Relaxed structures from a DFT study of Co substituting for Si at the Σ11 (113)[1-10] symmetric tilt grain boundary in fluorite CoSi2

They can include metastable forms and reference structures, such as a clean host or a free molecule. Learned potentials proposed many of the starting structures, and made any amorphous part.

A periodic cell (Co61Si119, net moment 2.5 μB), relaxed in r2SCAN with the first 26 atoms held:
180
Lattice="9.3966 6.233 0 -5.638 6.233 0 0 0 24.167" pbc="T T T"
Si -1.751 3.025 0.036
Si 1.753 2.995 0.038
Si 3.632 9.229 0.038
Si 0.128 9.258 0.036
Si -3.774 4.719 1.103
Si 3.744 4.719 1.103
Si 0.012 4.784 1.135
Si 1.891 11.017 1.135
Si -1.89 6.442 1.382
Si 5.627 6.442 1.382
Si 0.009 0.153 1.489
Si 1.889 6.386 1.489
Si 1.903 6.186 22.574
Si 3.783 12.419 22.574
Si -1.891 6.326 22.694
Si 5.626 6.326 22.694
Co -0.003 2.228 22.853
Co 1.876 8.461 22.853
Si -3.765 4.527 23.04
Si 3.752 4.527 23.04
Si -0.001 4.692 23.037
Si 1.878 10.925 23.037
Co -3.831 6.83 24.094
Co 3.687 6.83 24.094
Co 0.06 6.886 24.142
Co 7.578 6.886 24.142
Co -1.873 4.109 2.031
Co 5.645 4.11 2.033
Co 1.87 4.046 2.056
Co 3.748 10.278 2.055
Si 1.883 1.767 2.29
Si -0.001 8.033 2.287
Si 3.761 8 2.289
Si 7.516 8.032 2.287
Si -0.013 3.491 3.289
Si 3.769 3.493 3.279
Si 1.867 9.726 3.295
Si 5.648 9.721 3.273
Co -0.004 1.213 3.482
Co -1.874 7.443 3.453
Co 1.877 7.448 3.483
Co 5.642 7.44 3.452
Si -1.877 5.2 4.053
Si 1.879 5.193 4.05
Si 5.641 5.198 4.059
Si 3.756 11.424 4.05
Si -3.753 6.878 4.721
Si 3.764 6.879 4.722
Si 7.512 6.89 4.745
Si -0.005 6.894 4.75
Co -3.756 4.626 5.248
Co -0.003 4.637 5.259
Co 3.761 4.63 5.259
Co 1.877 10.869 5.269
Si -1.873 8.555 5.548
Si 5.644 8.553 5.547
Si -0.004 2.329 5.553
Si 1.875 8.561 5.556
Si -1.881 4.056 6.441
Si 1.877 4.055 6.428
Si 3.762 10.282 6.429
Si 5.636 4.07 6.455
Co 1.88 1.743 6.724
Co 3.76 7.973 6.724
Co 0 8.004 6.772
Co 7.516 7.992 6.762
Si -3.761 5.733 7.242
Si 0.003 5.744 7.249
Si 3.752 5.732 7.262
Si 7.525 5.736 7.267
Si 0.003 1.186 7.95
Si -1.885 7.425 7.956
Si 1.886 7.425 7.956
Si 5.635 7.426 7.958
Co -1.883 5.186 8.497
Co 1.868 5.173 8.503
Co 5.636 5.199 8.53
Co 3.775 11.397 8.5
Si -1.89 2.886 8.746
Si 1.885 2.856 8.668
Si 3.774 9.078 8.679
Si -0.005 9.14 8.75
Si -3.665 4.583 9.701
Si -0.083 4.622 9.68
Si 3.823 4.607 9.693
Si 1.82 10.862 9.681
Co 0.02 2.334 9.986
Co -1.904 8.519 10.009
Co 5.621 8.501 10.02
Co 1.911 8.574 9.995
Si -0.01 0.056 10.466
Si 1.85 6.292 10.479
Si -1.87 6.157 10.598
Si 5.648 6.126 10.713
Co 1.852 3.982 10.75
Co 3.79 10.218 10.756
Si 1.874 1.554 10.944
Si 3.758 7.792 10.984
Si 0.01 7.952 10.956
Si 7.532 7.954 10.992
Co 7.697 5.615 11.925
Co -3.807 5.607 12.039
Co 0.053 5.635 11.999
Co 3.576 5.577 11.957
Si 0.085 3.234 12.116
Si 3.614 3.218 12.11
Si 5.522 9.445 12.129
Si 2.046 9.459 12.128
Si 1.862 1.47 13.214
Si 7.432 7.611 13.243
Si 0.024 7.759 13.187
Co 5.645 5.914 13.319
Si 3.848 7.564 13.277
Si -1.861 6.049 13.458
Si 1.845 6.083 13.561
Si 3.763 12.316 13.558
Co -0.019 2.162 14.128
Co -1.884 8.378 14.11
Co 1.921 8.394 14.134
Co 5.635 8.493 14.166
Si 3.794 4.491 14.326
Si 1.842 10.731 14.333
Si -3.756 4.5 14.361
Si -0.011 4.456 14.368
Si 1.883 2.749 15.365
Si -1.873 2.774 15.361
Si 0.006 8.997 15.353
Si 3.752 9.004 15.378
Co -1.876 5.057 15.536
Co 1.882 5.016 15.555
Co 5.632 5.049 15.586
Co 3.748 11.273 15.564
Si 0.001 1.058 16.14
Si -1.878 7.296 16.137
Si 1.879 7.277 16.135
Si 5.636 7.31 16.123
Si -3.756 5.588 16.824
Si 0.002 5.603 16.805
Si 3.756 5.584 16.837
Si 7.512 5.606 16.821
Co 1.882 1.61 17.344
Co 3.753 7.841 17.347
Co 0.002 7.858 17.332
Co 7.521 7.858 17.34
Si -1.882 3.933 17.628
Si 1.886 3.917 17.636
Si 5.63 3.934 17.634
Si 3.759 10.154 17.638
Si 0.003 2.194 18.516
Si -1.876 8.418 18.526
Si 1.879 8.426 18.517
Si 5.638 8.417 18.521
Co -3.757 4.482 18.849
Co 0.001 4.503 18.808
Co 1.88 10.733 18.818
Co 3.755 4.482 18.859
Si -3.765 6.74 19.336
Si 0.007 6.746 19.328
Si 3.751 6.738 19.339
Si 7.523 6.744 19.331
Si -1.873 5.054 20.037
Si 1.871 5.054 20.038
Si 5.644 5.053 20.039
Si 3.756 11.287 20.037
Co 0 1.069 20.59
Co -1.876 7.29 20.591
Co 1.878 7.303 20.592
Co 5.64 7.292 20.591
Si 3.763 3.347 20.827
Si -0.007 3.388 20.759
Si 1.872 9.619 20.763
Si 5.644 9.582 20.824
Si 1.951 1.623 21.765
Si -0.08 7.879 21.783
Si 3.83 7.857 21.766
Si 7.438 7.879 21.783
Co 1.85 3.908 22.083
Co -1.854 3.961 22.095
Co 5.662 3.961 22.097
Co 3.729 10.142 22.082

A periodic cell (Co61Si119, net moment 2.3 μB), relaxed in r2SCAN with the first 26 atoms held:
180
Lattice="9.3966 6.233 0 -5.638 6.233 0 0 0 24.167" pbc="T T T"
Si -1.751 3.025 0.036
Si 1.753 2.995 0.038
Si 3.632 9.229 0.038
Si 0.128 9.258 0.036
Si -3.774 4.719 1.103
Si 3.744 4.719 1.103
Si 0.012 4.784 1.135
Si 1.891 11.017 1.135
Si -1.89 6.442 1.382
Si 5.627 6.442 1.382
Si 0.009 0.153 1.489
Si 1.889 6.386 1.489
Si 1.903 6.186 22.574
Si 3.783 12.419 22.574
Si -1.891 6.326 22.694
Si 5.626 6.326 22.694
Co -0.003 2.228 22.853
Co 1.876 8.461 22.853
Si -3.765 4.527 23.04
Si 3.752 4.527 23.04
Si -0.001 4.692 23.037
Si 1.878 10.925 23.037
Co -3.831 6.83 24.094
Co 3.687 6.83 24.094
Co 0.06 6.886 24.142
Co 7.578 6.886 24.142
Co -1.873 4.109 2.031
Co 5.645 4.109 2.032
Co 1.869 4.043 2.053
Co 3.749 10.278 2.057
Si 1.882 1.764 2.286
Si -0.002 8.032 2.286
Si 3.763 7.999 2.289
Si 7.519 8.031 2.286
Si -0.012 3.488 3.29
Si 3.768 3.487 3.274
Si 1.867 9.726 3.293
Si 5.649 9.721 3.276
Co -1.877 7.438 3.448
Co 5.646 7.439 3.45
Co 0 1.21 3.481
Co 1.876 7.446 3.481
Si 1.878 5.188 4.046
Si -1.878 5.195 4.055
Si 5.642 5.195 4.057
Si 3.76 11.421 4.054
Si -3.752 6.873 4.721
Si -0.009 6.884 4.736
Si 3.767 6.871 4.711
Si 7.515 6.887 4.743
Co -3.753 4.625 5.259
Co -0.003 4.629 5.262
Co 3.76 4.622 5.25
Co 1.88 10.869 5.271
Si -1.88 8.55 5.539
Si 5.652 8.549 5.542
Si 1.871 8.559 5.548
Si 0.001 2.321 5.553
Si 1.88 4.045 6.427
Si -1.879 4.057 6.448
Si 5.636 4.057 6.445
Si 3.763 10.281 6.435
Co 1.883 1.733 6.728
Co -0.014 7.987 6.748
Co 3.765 7.964 6.705
Co 7.525 7.987 6.76
Si 3.76 5.72 7.25
Si -3.768 5.725 7.259
Si 0.002 5.729 7.256
Si 7.529 5.723 7.283
Si 1.88 7.391 7.89
Si 5.64 7.412 7.94
Si 0.005 1.176 7.957
Si -1.882 7.418 7.964
Co -1.885 5.183 8.524
Co 1.881 5.156 8.503
Co 5.643 5.181 8.517
Co 3.76 11.39 8.526
Si 1.899 2.847 8.675
Si -1.874 2.886 8.735
Si -0.014 9.123 8.732
Si 3.789 9.079 8.66
Si -3.689 4.579 9.7
Si -0.069 4.62 9.689
Si 3.841 4.599 9.695
Co 1.904 8.475 9.85
Si 1.791 10.782 9.774
Co 0.05 2.342 9.985
Co -1.903 8.517 10.025
Co 5.635 8.489 9.988
Si -0.012 0.039 10.498
Si 1.844 6.287 10.508
Si -1.846 6.165 10.624
Si 5.652 6.158 10.623
Co 1.892 4.019 10.768
Co 3.775 10.18 10.785
Si 3.728 7.813 10.911
Si 7.55 7.922 10.928
Si 0.048 7.965 10.948
Si 1.881 1.546 10.961
Co 0.063 5.615 12.031
Co 3.686 5.641 12.041
Co 7.613 5.787 12.01
Si 0.103 3.244 12.112
Si 3.645 3.248 12.114
Co -3.789 5.571 12.062
Si 5.711 9.463 12.055
Si 1.874 1.473 13.222
Si 3.719 7.691 13.217
Si 0.067 7.811 13.18
Si 7.521 7.82 13.184
Co 3.748 10.078 13.279
Si 5.644 6.071 13.446
Si -1.835 6.072 13.469
Si 1.861 6.109 13.572
Si 3.731 12.407 13.583
Co 0.01 2.222 14.146
Co -1.874 8.393 14.102
Co 5.616 8.416 14.107
Co 1.912 8.379 14.25
Si 1.779 10.68 14.317
Si -3.699 4.488 14.4
Si 0.003 4.5 14.361
Si 3.752 4.47 14.36
Si -1.885 2.773 15.367
Si 1.9 2.763 15.374
Si -0.015 9.01 15.361
Si 3.79 8.973 15.436
Co -1.865 5.06 15.548
Co 5.609 5.067 15.536
Co 1.881 5.036 15.574
Co 3.753 11.273 15.561
Si -0.001 1.056 16.139
Si -1.878 7.299 16.134
Si 5.635 7.297 16.134
Si 1.875 7.273 16.182
Si -3.758 5.597 16.83
Si 0 5.61 16.82
Si 3.757 5.593 16.841
Si 7.506 5.603 16.784
Co 1.88 1.613 17.345
Co -0.008 7.866 17.342
Co 7.514 7.858 17.332
Co 3.761 7.84 17.376
Si -1.881 3.935 17.639
Si 1.883 3.919 17.647
Si 5.624 3.941 17.632
Si 3.763 10.163 17.651
Si -0.003 2.195 18.516
Si -1.882 8.424 18.532
Si 1.873 8.434 18.527
Si 5.645 8.422 18.534
Co -3.757 4.49 18.85
Co 0 4.506 18.816
Co 1.876 10.748 18.802
Co 3.757 4.489 18.858
Si -3.765 6.745 19.34
Si 0.004 6.751 19.334
Si 7.523 6.753 19.332
Si 3.751 6.739 19.358
Si -1.874 5.058 20.043
Si 1.871 5.058 20.045
Si 5.645 5.059 20.042
Si 3.751 11.292 20.037
Co 0.001 1.072 20.591
Co -1.878 7.294 20.594
Co 1.876 7.309 20.594
Co 5.641 7.295 20.595
Si -0.007 3.389 20.762
Si 3.764 3.35 20.827
Si 1.87 9.628 20.757
Si 5.644 9.586 20.826
Si 1.95 1.624 21.767
Si -0.081 7.882 21.786
Si 3.831 7.859 21.771
Si 7.439 7.88 21.786
Co 1.85 3.907 22.084
Co -1.854 3.961 22.097
Co 5.663 3.961 22.096
Co 3.728 10.143 22.079

A slab (Co61Si119, net moment 1.2 μB), relaxed in r2SCAN with the first 26 atoms held:
180
Lattice="9.3966 6.233 0 -5.638 6.233 0 0 0 36.9" pbc="T T F"
Si 1.898 6.158 16.86
Si 3.777 12.391 16.86
Si -1.894 6.297 16.988
Si 5.623 6.297 16.988
Co -0.006 2.196 17.152
Co 1.874 8.429 17.152
Si -3.769 4.502 17.34
Si 3.748 4.502 17.34
Si -0.004 4.662 17.339
Si 1.875 10.895 17.339
Co -3.834 6.801 18.39
Co 3.683 6.801 18.39
Co 0.057 6.857 18.439
Co 7.574 6.857 18.439
Si -1.757 2.994 18.504
Si 1.75 2.966 18.503
Si 0.123 9.226 18.504
Si 3.63 9.199 18.503
Si -3.775 4.689 19.567
Si 3.742 4.689 19.567
Si 0.009 4.753 19.599
Si 1.889 10.986 19.599
Si -1.894 6.41 19.857
Si 5.624 6.41 19.857
Si 0.006 0.122 19.954
Si 1.886 6.355 19.954
Si 1.81 9.51 6.501
Si -0.379 3.446 6.578
Co 7.485 5.527 6.825
Co -0.013 5.594 6.839
Si 7.544 7.822 7.19
Si 0.064 7.904 7.269
Si 3.618 7.968 7.272
Si -1.802 6.143 7.936
Si 1.892 6.208 7.935
Si 5.654 6.103 7.962
Si 9.273 6.179 7.951
Co 5.604 8.373 8.25
Co 0.069 2.171 8.404
Co -1.921 8.369 8.396
Co 1.859 8.458 8.605
Si 3.754 4.428 8.749
Si -3.768 4.314 8.765
Si 0.006 4.481 8.804
Si 1.904 10.694 8.803
Co -3.766 6.637 9.084
Si -1.882 2.722 9.527
Si 1.89 2.811 9.557
Si -0.08 8.975 9.61
Si 3.787 8.992 9.623
Co -1.93 5.023 9.945
Co 1.89 5.042 9.955
Co 5.613 5.021 9.95
Co 3.815 11.291 9.964
Si 5.631 7.295 10.321
Si -0.072 1.052 10.438
Si -1.816 7.282 10.415
Si 1.871 7.256 10.468
Si -0.013 5.58 11.145
Si 7.505 5.583 11.139
Si 3.757 5.582 11.176
Si -3.751 5.53 11.252
Co 1.878 1.567 11.524
Co -0.007 7.837 11.632
Co 3.785 7.84 11.611
Co 7.481 7.856 11.572
Si 1.886 3.865 11.945
Si -1.892 3.884 11.971
Si 5.626 3.879 11.976
Si 3.767 10.118 11.976
Si -0.004 2.165 12.781
Si -1.9 8.395 12.811
Si 1.885 8.4 12.812
Si 5.639 8.395 12.831
Co 0.003 4.456 13.117
Co 1.876 10.707 13.121
Co -3.762 4.437 13.213
Co 3.747 4.441 13.171
Si -3.768 6.717 13.598
Si 0.005 6.711 13.627
Si 3.754 6.71 13.617
Si 7.517 6.729 13.595
Si 1.867 5.026 14.344
Si 5.637 5.023 14.346
Si -1.868 5.022 14.351
Si 3.742 11.262 14.353
Co 0.003 1.052 14.859
Co -1.891 7.263 14.869
Co 1.877 7.278 14.879
Co 5.64 7.255 14.881
Si 3.76 3.314 15.135
Si -0.007 3.356 15.065
Si 1.869 9.591 15.067
Si 5.642 9.534 15.155
Si 1.945 1.594 16.059
Si -0.085 7.849 16.068
Si 3.826 7.825 16.056
Si 7.442 7.847 16.066
Co -1.856 3.929 16.402
Co 1.846 3.879 16.383
Co 5.66 3.928 16.398
Co 3.724 10.11 16.386
Co 1.869 4.016 20.517
Co -1.877 4.078 20.499
Co 5.641 4.079 20.499
Co 3.748 10.249 20.518
Si 1.878 1.738 20.759
Si -0.006 8 20.758
Si 3.758 7.972 20.76
Si 7.511 8 20.757
Si -0.013 3.453 21.746
Si 3.764 3.459 21.745
Si 1.866 9.687 21.746
Si 5.643 9.692 21.745
Co -0.004 1.18 21.95
Co -1.881 7.415 21.93
Co 1.875 7.413 21.95
Co 5.636 7.415 21.93
Si -1.888 5.171 22.521
Si 1.877 5.164 22.509
Si 5.63 5.171 22.521
Si 3.756 11.397 22.509
Si -3.758 6.849 23.203
Si 3.76 6.849 23.204
Si -0.007 6.861 23.221
Si 7.511 6.862 23.221
Co -3.765 4.593 23.724
Co -0.001 4.602 23.704
Co 3.753 4.593 23.724
Co 1.878 10.835 23.704
Si -0.01 2.302 24.013
Si -1.891 8.521 24.029
Si 1.869 8.535 24.013
Si 5.626 8.521 24.03
Si -1.874 4.028 24.89
Si 1.869 4.01 24.887
Si 5.643 4.028 24.89
Si 3.748 10.243 24.887
Co 1.844 1.705 25.224
Co 3.723 7.938 25.224
Co 0.012 7.976 25.239
Co 7.529 7.976 25.238
Si -3.77 5.705 25.711
Si 0.033 5.729 25.675
Si 3.747 5.706 25.711
Si 7.55 5.729 25.675
Si -1.886 7.408 26.418
Si 5.631 7.408 26.418
Si -0.024 1.167 26.505
Si 1.855 7.4 26.505
Co 1.842 5.126 26.946
Co -1.815 5.177 26.904
Co 5.702 5.177 26.904
Co 3.721 11.359 26.947
Si 1.808 2.824 27.175
Si -1.876 2.876 27.232
Si 0.004 9.109 27.232
Si 3.688 9.058 27.176
Si -3.681 4.613 28.012
Si 3.836 4.613 28.012
Si -0.068 4.551 28.167
Si 1.812 10.784 28.166
Co -1.944 8.6 28.337
Co 5.573 8.6 28.338
Co -0.043 2.3 28.575
Co 1.837 8.533 28.575
Si 0.01 0.061 28.933
Si -1.862 6.331 28.938
Si 1.889 6.294 28.933
Si 5.655 6.331 28.938
Co 1.912 3.968 29.23
Co 3.792 10.201 29.23
Si 1.911 1.695 29.65
Si -0.124 8.046 29.569
Si 7.394 8.047 29.569
Si 3.79 7.928 29.65
Co -3.762 5.688 29.964
Co 3.755 5.688 29.964
Si 3.923 3.505 30.415
Si 5.802 9.739 30.415

A slab (Co61Si119, net moment 3.4 μB), relaxed in r2SCAN with the first 26 atoms held:
180
Lattice="9.3966 6.233 0 -5.638 6.233 0 0 0 36.9" pbc="T T F"
Si 1.898 6.158 16.86
Si 3.777 12.391 16.86
Si -1.894 6.297 16.988
Si 5.623 6.297 16.988
Co -0.006 2.196 17.152
Co 1.874 8.429 17.152
Si -3.769 4.502 17.34
Si 3.748 4.502 17.34
Si -0.004 4.662 17.339
Si 1.875 10.895 17.339
Co -3.834 6.801 18.39
Co 3.683 6.801 18.39
Co 0.057 6.857 18.439
Co 7.574 6.857 18.439
Si -1.757 2.994 18.504
Si 1.75 2.966 18.503
Si 0.123 9.226 18.504
Si 3.63 9.199 18.503
Si -3.775 4.689 19.567
Si 3.742 4.689 19.567
Si 0.009 4.753 19.599
Si 1.889 10.986 19.599
Si -1.894 6.41 19.857
Si 5.624 6.41 19.857
Si 0.006 0.122 19.954
Si 1.886 6.355 19.954
Si -0.039 3.245 6.48
Co -0.001 5.524 6.832
Co 7.523 5.585 6.842
Si 0.007 7.799 7.182
Si 7.607 7.901 7.235
Si 1.75 1.717 7.275
Si 3.718 7.821 7.362
Co 5.669 3.886 7.659
Si 5.583 6.157 7.936
Si -5.566 6.196 7.987
Si -1.795 6.163 7.993
Si 1.841 6.174 7.956
Co -1.905 8.406 8.276
Co 1.86 8.442 8.344
Co 5.626 8.381 8.298
Co -0.012 2.189 8.612
Si -3.777 4.389 8.734
Si 3.692 4.429 8.665
Si 0.003 4.425 8.784
Si 1.958 10.65 8.802
Si -1.942 2.73 9.617
Si 1.916 2.745 9.634
Si -0.039 8.926 9.644
Si 3.768 8.964 9.603
Co -1.923 5.016 9.921
Co 1.917 5.034 9.933
Co 5.621 4.991 9.932
Co 3.785 11.227 9.971
Si -1.898 7.288 10.347
Si 1.878 7.293 10.352
Si 5.629 7.265 10.358
Si -0.006 0.994 10.475
Si -0.008 5.571 11.119
Si 7.498 5.572 11.139
Si -3.753 5.574 11.186
Si 3.777 5.575 11.169
Co 1.9 1.596 11.623
Co -0.009 7.815 11.588
Co 3.755 7.828 11.588
Co 7.479 7.82 11.612
Si -1.895 3.876 11.965
Si 1.89 3.884 11.961
Si 5.629 3.878 11.97
Si 3.766 10.104 11.977
Si -0.01 2.163 12.8
Si -1.87 8.395 12.823
Si 1.872 8.391 12.795
Si 5.62 8.392 12.823
Co -0.003 4.468 13.111
Co 1.875 10.7 13.126
Co -3.76 4.45 13.18
Co 3.758 4.454 13.172
Si -3.762 6.714 13.623
Si 0.003 6.716 13.606
Si 3.747 6.72 13.604
Si 7.517 6.716 13.623
Si -1.873 5.028 14.346
Si 1.869 5.028 14.338
Si 5.64 5.027 14.349
Si 3.746 11.26 14.345
Co -0.004 1.048 14.878
Co -1.875 7.265 14.882
Co 1.872 7.279 14.875
Co 5.632 7.262 14.883
Si 3.762 3.315 15.134
Si -0.01 3.357 15.06
Si 5.639 9.546 15.137
Si 1.87 9.585 15.063
Si 1.949 1.595 16.06
Si -0.081 7.849 16.079
Si 3.823 7.827 16.057
Si 7.434 7.85 16.074
Co -1.856 3.929 16.398
Co 1.846 3.879 16.38
Co 5.66 3.929 16.4
Co 3.725 10.112 16.384
Co 1.869 4.016 20.518
Co -1.876 4.078 20.499
Co 5.641 4.078 20.499
Co 3.748 10.249 20.517
Si 1.879 1.738 20.76
Si -0.006 8 20.758
Si 3.758 7.971 20.759
Si 7.511 8 20.758
Si -0.013 3.453 21.746
Si 3.764 3.459 21.744
Si 1.867 9.687 21.746
Si 5.643 9.692 21.745
Co -0.004 1.18 21.949
Co -1.882 7.415 21.931
Co 1.876 7.414 21.95
Co 5.636 7.415 21.93
Si -1.887 5.171 22.521
Si 1.877 5.164 22.509
Si 5.63 5.171 22.52
Si 3.756 11.397 22.509
Si -3.758 6.849 23.203
Si 3.76 6.849 23.203
Si -0.006 6.862 23.22
Si 7.511 6.861 23.22
Co -3.765 4.594 23.724
Co -0.001 4.602 23.704
Co 3.752 4.593 23.724
Co 1.878 10.835 23.704
Si -0.01 2.302 24.013
Si -1.891 8.521 24.03
Si 1.87 8.535 24.013
Si 5.626 8.521 24.03
Si -1.874 4.027 24.89
Si 1.869 4.009 24.887
Si 5.643 4.027 24.89
Si 3.748 10.242 24.887
Co 1.843 1.705 25.224
Co 3.723 7.938 25.224
Co 0.012 7.976 25.238
Co 7.529 7.976 25.238
Si -3.77 5.705 25.711
Si 0.033 5.728 25.675
Si 3.747 5.705 25.711
Si 7.55 5.728 25.675
Si -1.886 7.407 26.418
Si 5.631 7.407 26.418
Si -0.024 1.167 26.505
Si 1.856 7.4 26.505
Co 1.842 5.126 26.946
Co -1.815 5.177 26.904
Co 5.702 5.177 26.904
Co 3.721 11.359 26.946
Si 1.808 2.824 27.175
Si -1.876 2.875 27.232
Si 0.004 9.108 27.232
Si 3.688 9.057 27.175
Si -3.681 4.612 28.012
Si 3.836 4.612 28.012
Si -0.068 4.551 28.167
Si 1.812 10.784 28.167
Co -1.944 8.599 28.337
Co 5.573 8.599 28.337
Co -0.043 2.299 28.575
Co 1.837 8.532 28.575
Si 0.01 0.06 28.933
Si -1.862 6.331 28.938
Si 1.89 6.293 28.933
Si 5.656 6.331 28.938
Co 1.913 3.967 29.229
Co 3.792 10.2 29.229
Si 1.911 1.694 29.65
Si -0.124 8.047 29.569
Si 7.393 8.046 29.569
Si 3.791 7.928 29.65
Co -3.761 5.687 29.964
Co 3.756 5.687 29.964
Si 3.923 3.505 30.415
Si 5.802 9.738 30.415

A slab (Co61Si119, net moment 0.6 μB), relaxed in r2SCAN with the first 26 atoms held:
180
Lattice="9.3966 6.233 0 -5.638 6.233 0 0 0 36.9" pbc="T T F"
Si 1.898 6.158 16.86
Si 3.777 12.391 16.86
Si -1.894 6.297 16.988
Si 5.623 6.297 16.988
Co -0.006 2.196 17.152
Co 1.874 8.429 17.152
Si -3.769 4.502 17.34
Si 3.748 4.502 17.34
Si -0.004 4.662 17.339
Si 1.875 10.895 17.339
Co -3.834 6.801 18.39
Co 3.683 6.801 18.39
Co 0.057 6.857 18.439
Co 7.574 6.857 18.439
Si -1.757 2.994 18.504
Si 1.75 2.966 18.503
Si 0.123 9.226 18.504
Si 3.63 9.199 18.503
Si -3.775 4.689 19.567
Si 3.742 4.689 19.567
Si 0.009 4.753 19.599
Si 1.889 10.986 19.599
Si -1.894 6.41 19.857
Si 5.624 6.41 19.857
Si 0.006 0.122 19.954
Si 1.886 6.355 19.954
Si -0.045 3.308 6.502
Si 1.834 9.541 6.502
Co 0.043 5.592 6.836
Co 7.56 5.593 6.836
Si 0.108 7.9 7.225
Si 7.625 7.9 7.226
Si 1.733 1.738 7.258
Si 3.613 7.971 7.258
Si -1.783 6.137 7.972
Si 5.734 6.137 7.972
Si -5.604 6.228 7.971
Si 1.913 6.227 7.971
Co -1.922 8.365 8.243
Co 5.595 8.365 8.242
Co -0.018 2.237 8.615
Co 1.861 8.47 8.614
Si -3.781 4.382 8.698
Si 3.736 4.382 8.698
Si 0.026 4.478 8.771
Si 1.905 10.711 8.771
Si -1.976 2.722 9.588
Si 1.93 2.734 9.623
Si -0.096 8.956 9.588
Si 3.809 8.967 9.623
Co -1.923 5.003 9.905
Co 1.917 5.003 9.946
Co 5.594 5.003 9.905
Co 3.797 11.236 9.946
Si -1.897 7.275 10.334
Si 5.621 7.275 10.334
Si -0.006 0.995 10.457
Si 1.873 7.229 10.456
Si -0.017 5.571 11.12
Si 7.501 5.571 11.12
Si -3.75 5.572 11.176
Si 3.767 5.572 11.176
Co 1.9 1.593 11.616
Co -0.039 7.819 11.598
Co 3.779 7.826 11.616
Co 7.478 7.818 11.598
Si -1.896 3.873 11.955
Si 1.89 3.88 11.966
Si 5.622 3.873 11.955
Si 3.769 10.113 11.966
Si -0.014 2.16 12.794
Si -1.883 8.397 12.834
Si 1.866 8.393 12.794
Si 5.634 8.397 12.834
Co -0.008 4.466 13.11
Co 1.871 10.7 13.11
Co -3.758 4.452 13.176
Co 3.759 4.452 13.177
Si -3.767 6.714 13.621
Si 0 6.715 13.613
Si 3.751 6.714 13.621
Si 7.517 6.715 13.613
Si -1.875 5.024 14.346
Si 1.865 5.026 14.338
Si 5.642 5.024 14.346
Si 3.744 11.259 14.338
Co -0.007 1.048 14.874
Co -1.88 7.261 14.885
Co 1.873 7.281 14.874
Co 5.637 7.261 14.885
Si 3.762 3.315 15.135
Si -0.011 3.357 15.059
Si 5.642 9.548 15.135
Si 1.868 9.59 15.059
Si 1.946 1.595 16.057
Si 3.825 7.828 16.056
Si 7.436 7.85 16.076
Si -0.082 7.85 16.076
Co -1.856 3.929 16.399
Co 1.845 3.88 16.38
Co 5.661 3.929 16.4
Co 3.724 10.113 16.38
Co 1.87 4.015 20.515
Co -1.877 4.076 20.494
Co 5.641 4.077 20.498
Co 3.748 10.247 20.519
Si 1.881 1.737 20.768
Si -0.007 7.998 20.756
Si 3.753 7.971 20.765
Si 7.512 7.996 20.756
Si -0.013 3.435 21.724
Si 3.766 3.461 21.743
Si 1.865 9.687 21.749
Si 5.644 9.691 21.74
Co -1.877 7.417 21.946
Co 5.638 7.411 21.926
Co -0.004 1.171 21.954
Co 1.867 7.413 21.962
Si -1.892 5.169 22.508
Si 1.887 5.159 22.505
Si 5.628 5.168 22.519
Si 3.75 11.39 22.515
Si 3.764 6.846 23.194
Si -3.762 6.854 23.217
Si -0.007 6.86 23.229
Si 7.511 6.855 23.223
Co -3.763 4.595 23.719
Co -0.002 4.584 23.664
Co 3.76 4.585 23.729
Co 1.864 10.826 23.715
Si -0.01 2.297 24.012
Si -1.885 8.525 24.034
Si 1.858 8.534 24.027
Si 5.641 8.523 24.015
Si -1.875 4.024 24.879
Si 1.867 4.015 24.879
Si 5.639 4.017 24.915
Si 3.749 10.251 24.878
Co 1.839 1.734 25.246
Co 3.75 7.952 25.2
Co 7.533 7.98 25.241
Co -0.001 7.952 25.302
Si 0.023 5.679 25.595
Si -3.771 5.71 25.696
Si 3.747 5.709 25.702
Si 7.538 5.734 25.685
Si -1.949 7.431 26.394
Si 1.935 7.403 26.43
Si 5.633 7.426 26.411
Si -0.024 1.181 26.514
Co 1.813 5.145 26.923
Co -1.79 5.204 26.891
Co 5.671 5.205 26.929
Co 3.736 11.377 26.928
Si 1.867 2.816 27.217
Si -1.875 2.889 27.237
Si 3.694 9.071 27.161
Si -0.003 9.184 27.276
Co -0.019 6.851 27.709
Si -3.677 4.619 27.997
Si 3.794 4.641 28.015
Si 1.831 10.796 28.112
Si -0.049 4.524 28.196
Co 5.576 8.627 28.317
Co -1.838 8.539 28.456
Co 1.86 8.508 28.461
Co -0.046 2.293 28.59
Si 0.004 0.062 28.929
Si -1.979 6.31 28.924
Si 1.777 6.244 29.006
Si 5.608 6.36 28.952
Co 1.936 3.92 29.206
Co 3.756 10.207 29.213
Si 7.373 8.016 29.575
Si 1.895 1.677 29.695
Si 3.792 7.963 29.651
Co -3.791 5.656 29.988
Co 3.673 5.733 29.982
Si 3.915 3.565 30.336
Si 5.776 9.704 30.418
